Relaxed structures from a DFT study of Cr on Mo's site at the 1/2⟨111⟩ screw dislocation in Mo (Im-3m)

They can include metastable forms and reference structures, such as a clean host or a free molecule. Learned potentials proposed many of the starting structures, and made any amorphous part.

The defect in the perfect supercell (CrMo215), relaxed in PBEsol with the first 36 atoms held:
216
Lattice="20.444 0 -0.9035 11.4997 19.9182 0 0 0 8.1315" pbc="T T T"
Mo 7.667 8.853 0
Mo 11.5 11.066 0
Mo 23 13.279 0
Mo 19.166 15.492 0
Mo 10.222 8.853 0.904
Mo 6.389 11.066 0.904
Mo 17.889 13.279 0.904
Mo 21.722 15.492 0.904
Mo 8.944 6.639 1.807
Mo 8.944 11.066 1.807
Mo 20.444 13.279 1.807
Mo 20.444 17.705 1.807
Mo 7.667 8.853 2.711
Mo 11.5 11.066 2.711
Mo 23 13.279 2.711
Mo 19.166 15.492 2.711
Mo 10.222 8.853 3.614
Mo 6.389 11.066 3.614
Mo 17.889 13.279 3.614
Mo 21.722 15.492 3.614
Mo 8.944 6.639 4.518
Mo 8.944 11.066 4.518
Mo 20.444 13.279 4.518
Mo 20.444 17.705 4.518
Mo 7.667 8.853 5.421
Mo 11.5 11.066 5.421
Mo 23 13.279 5.421
Mo 19.166 15.492 5.421
Mo 10.222 8.853 6.325
Mo 6.389 11.066 6.325
Mo 17.889 13.279 6.325
Mo 21.722 15.492 6.325
Mo 8.944 6.639 7.228
Mo 8.944 11.066 7.228
Mo 20.444 13.279 7.228
Mo 20.444 17.705 7.228
Mo 20.43 0.024 -0.895
Mo 7.665 0.001 0.001
Mo 15.341 0.005 0.001
Mo 3.826 2.213 0.002
Mo 11.503 2.213 0
Cr 19.166 2.213 0
Mo 7.665 4.426 0
Mo 15.342 4.422 0.001
Mo 22.991 4.421 0
Mo 3.83 6.637 0
Mo 11.501 6.638 0
Mo 19.166 6.629 0
Mo 15.335 8.85 0.001
Mo 22.998 8.85 0
Mo 19.166 11.064 0
Mo 7.667 13.281 0.001
Mo 15.333 13.279 0
Mo 11.499 15.496 0
Mo 26.834 15.495 0.001
Mo 15.33 17.708 0
Mo 23.001 17.706 0
Mo 30.666 17.715 0
Mo 2.547 0.005 0.903
Mo 10.223 0.001 0.904
Mo 17.902 0.025 0.896
Mo 6.386 2.213 0.904
Mo 14.063 2.213 0.902
Mo 21.693 2.213 0.896
Mo 10.223 4.426 0.904
Mo 17.902 4.403 0.896
Mo 6.387 6.638 0.904
Mo 14.058 6.637 0.904
Mo 21.718 6.633 0.902
Mo 17.89 8.849 0.904
Mo 14.056 11.066 0.904
Mo 21.721 11.064 0.903
Mo 10.222 13.281 0.904
Mo 25.556 13.28 0.904
Mo 14.054 15.495 0.903
Mo 17.887 17.706 0.904
Mo 25.558 17.708 0.904
Mo 5.107 0.002 1.808
Mo 12.781 0.002 1.807
Mo 20.434 0.017 1.797
Mo 8.945 2.213 1.807
Mo 16.63 2.214 1.797
Mo 5.107 4.425 1.808
Mo 12.781 4.425 1.807
Mo 20.434 4.41 1.797
Mo 16.614 6.634 1.808
Mo 20.443 8.849 1.807
Mo 5.11 8.851 1.807
Mo 12.779 8.852 1.808
Mo 16.611 11.064 1.808
Mo 24.277 11.065 1.807
Mo 12.777 13.28 1.807
Mo 8.945 15.497 1.808
Mo 16.61 15.493 1.807
Mo 24.279 15.493 1.808
Mo 12.774 17.712 1.806
Mo 28.114 17.711 1.808
Mo 7.665 0.001 2.711
Mo 15.34 0.004 2.709
Mo 3.827 2.213 2.711
Mo 11.503 2.213 2.71
Mo 19.166 2.213 2.687
Mo 7.666 4.426 2.711
Mo 15.34 4.423 2.709
Mo 22.994 4.422 2.709
Mo 3.831 6.637 2.71
Mo 11.501 6.638 2.711
Mo 19.166 6.632 2.709
Mo 15.335 8.85 2.711
Mo 22.998 8.85 2.71
Mo 19.166 11.064 2.711
Mo 7.667 13.281 2.711
Mo 15.333 13.28 2.711
Mo 11.499 15.496 2.711
Mo 26.835 15.496 2.712
Mo 15.33 17.708 2.71
Mo 23.001 17.706 2.711
Mo 30.665 17.713 2.709
Mo 2.55 0.004 3.612
Mo 10.223 0.001 3.614
Mo 17.893 0.008 3.613
Mo 6.386 2.213 3.615
Mo 14.063 2.213 3.613
Mo 21.713 2.213 3.613
Mo 10.223 4.426 3.614
Mo 17.893 4.419 3.613
Mo 6.387 6.638 3.614
Mo 14.059 6.637 3.615
Mo 21.718 6.632 3.612
Mo 17.889 8.848 3.615
Mo 14.056 11.065 3.615
Mo 21.722 11.064 3.614
Mo 10.222 13.281 3.614
Mo 25.556 13.28 3.615
Mo 14.054 15.495 3.614
Mo 17.887 17.706 3.614
Mo 25.558 17.709 3.615
Mo 5.107 0.002 4.518
Mo 12.781 0.002 4.518
Mo 20.44 0.008 4.52
Mo 8.944 2.213 4.518
Mo 16.619 2.214 4.52
Mo 5.108 4.425 4.518
Mo 12.781 4.425 4.518
Mo 20.44 4.419 4.519
Mo 16.615 6.632 4.52
Mo 20.443 8.848 4.517
Mo 5.11 8.851 4.517
Mo 12.779 8.852 4.518
Mo 16.611 11.065 4.518
Mo 24.277 11.065 4.517
Mo 12.777 13.28 4.518
Mo 8.945 15.497 4.518
Mo 16.61 15.493 4.518
Mo 24.279 15.494 4.518
Mo 12.773 17.713 4.516
Mo 28.115 17.713 4.52
Mo 7.665 0.001 5.421
Mo 15.339 0.005 5.424
Mo 3.826 2.213 5.423
Mo 11.503 2.213 5.421
Mo 19.167 2.214 5.445
Mo 7.665 4.426 5.421
Mo 15.339 4.422 5.423
Mo 22.993 4.423 5.423
Mo 3.83 6.636 5.421
Mo 11.501 6.639 5.421
Mo 19.167 6.632 5.423
Mo 22.998 8.849 5.421
Mo 15.335 8.85 5.422
Mo 19.166 11.064 5.421
Mo 7.667 13.281 5.422
Mo 15.333 13.279 5.421
Mo 11.499 15.496 5.421
Mo 26.835 15.495 5.422
Mo 15.33 17.708 5.421
Mo 23.001 17.706 5.421
Mo 30.667 17.713 5.423
Mo 2.549 0.003 6.327
Mo 10.223 0.001 6.325
Mo 17.898 0.017 6.335
Mo 6.386 2.213 6.325
Mo 14.061 2.213 6.325
Mo 21.703 2.213 6.335
Mo 10.223 4.426 6.325
Mo 17.898 4.41 6.335
Mo 6.387 6.638 6.325
Mo 14.058 6.637 6.325
Mo 21.719 6.634 6.325
Mo 17.889 8.849 6.325
Mo 14.056 11.065 6.325
Mo 21.722 11.064 6.324
Mo 10.222 13.281 6.325
Mo 25.556 13.28 6.325
Mo 14.054 15.495 6.324
Mo 17.887 17.706 6.325
Mo 25.558 17.708 6.326
Mo 5.107 0.001 7.229
Mo 12.781 0.002 7.228
Mo 8.944 2.213 7.228
Mo 16.639 2.213 7.237
Mo 5.108 4.425 7.229
Mo 12.781 4.425 7.228
Mo 20.43 4.402 7.237
Mo 16.615 6.633 7.23
Mo 20.444 8.848 7.228
Mo 5.11 8.852 7.228
Mo 12.779 8.852 7.229
Mo 16.611 11.064 7.229
Mo 24.277 11.065 7.228
Mo 12.777 13.281 7.228
Mo 8.945 15.496 7.229
Mo 16.61 15.493 7.228
Mo 24.279 15.494 7.229
Mo 12.775 17.71 7.228
Mo 28.115 17.712 7.23
